Relaxed surfaces of FeCo (Pm-3m)

Miller indices refer to the conventional cell with roughly a = 2.9 Å. A slab's termination, or an adsorbate's site, needn't be the most stable one. Unless it was free, the lattice is the bulk crystal's, which may come from another functional.

A (110) slab with S added as an adsorbate (Co20Fe20S, net moment 91.7 μB), relaxed in RPBE with the first 24 atoms held:
41
Lattice="5.7479 4.0644 0 -5.7479 4.0644 0 0 0 22.2688" pbc="T T F"
Fe 0 0 5.801
Fe -2.874 4.064 5.801
Fe 0 4.064 5.801
Fe 2.874 4.064 5.801
Co -1.437 2.032 5.934
Co 1.437 2.032 5.934
Co -1.437 6.097 5.934
Co 1.437 6.097 5.934
Fe -2.874 2.032 7.844
Fe 0 2.032 7.844
Fe 2.874 2.032 7.844
Fe 0 6.097 7.844
Co -4.311 4.064 7.851
Co -1.437 4.064 7.851
Co 1.437 4.064 7.851
Co 4.311 4.064 7.851
Fe 0 0 9.884
Co -1.437 2.032 9.884
Co 1.437 2.032 9.884
Fe -2.874 4.064 9.884
Fe 0 4.064 9.884
Fe 2.874 4.064 9.884
Co -1.437 6.097 9.884
Co 1.437 6.097 9.884
Fe -2.874 2.032 11.899
Fe 0.025 2.031 11.903
Co -4.304 4.049 11.927
Co -1.443 4.049 11.927
Co 1.443 4.079 11.928
Co 4.305 4.079 11.928
Fe -2.874 6.095 11.933
Fe -0.025 6.096 11.903
Co -1.389 2.033 13.845
Co 1.451 2.034 13.822
Co -1.451 6.098 13.822
Co 1.389 6.097 13.845
Fe 0 0 13.938
Fe 0 4.065 13.938
Fe -2.874 4.059 14.069
Fe 2.874 4.069 14.071
S 2.874 6.081 15.503

A (110) slab with S added as an adsorbate (Co20Fe20S, net moment 91.5 μB), relaxed in RPBE with the first 24 atoms held:
41
Lattice="5.7479 4.0644 0 -5.7479 4.0644 0 0 0 22.2688" pbc="T T F"
Fe 0 0 5.801
Fe -2.874 4.064 5.801
Fe 0 4.064 5.801
Fe 2.874 4.064 5.801
Co -1.437 2.032 5.934
Co 1.437 2.032 5.934
Co -1.437 6.097 5.934
Co 1.437 6.097 5.934
Fe -2.874 2.032 7.844
Fe 0 2.032 7.844
Fe 2.874 2.032 7.844
Fe 0 6.097 7.844
Co -4.311 4.064 7.851
Co -1.437 4.064 7.851
Co 1.437 4.064 7.851
Co 4.311 4.064 7.851
Fe 0 0 9.884
Co -1.437 2.032 9.884
Co 1.437 2.032 9.884
Fe -2.874 4.064 9.884
Fe 0 4.064 9.884
Fe 2.874 4.064 9.884
Co -1.437 6.097 9.884
Co 1.437 6.097 9.884
Fe 0.011 2.026 11.932
Fe 2.863 2.026 11.932
Co -4.311 4.064 11.912
Co -1.425 4.064 11.898
Co 1.437 4.064 11.933
Co 4.298 4.064 11.898
Fe 0.011 6.103 11.932
Fe 2.863 6.103 11.932
Co -1.437 2.032 13.813
Co -1.437 6.097 13.813
Co 1.437 1.998 13.919
Fe 0.019 4.064 13.946
Fe 2.854 4.064 13.946
Co 1.437 6.131 13.919
Fe -2.736 4.064 13.955
Fe 5.61 4.064 13.955
S -4.311 4.064 15.53
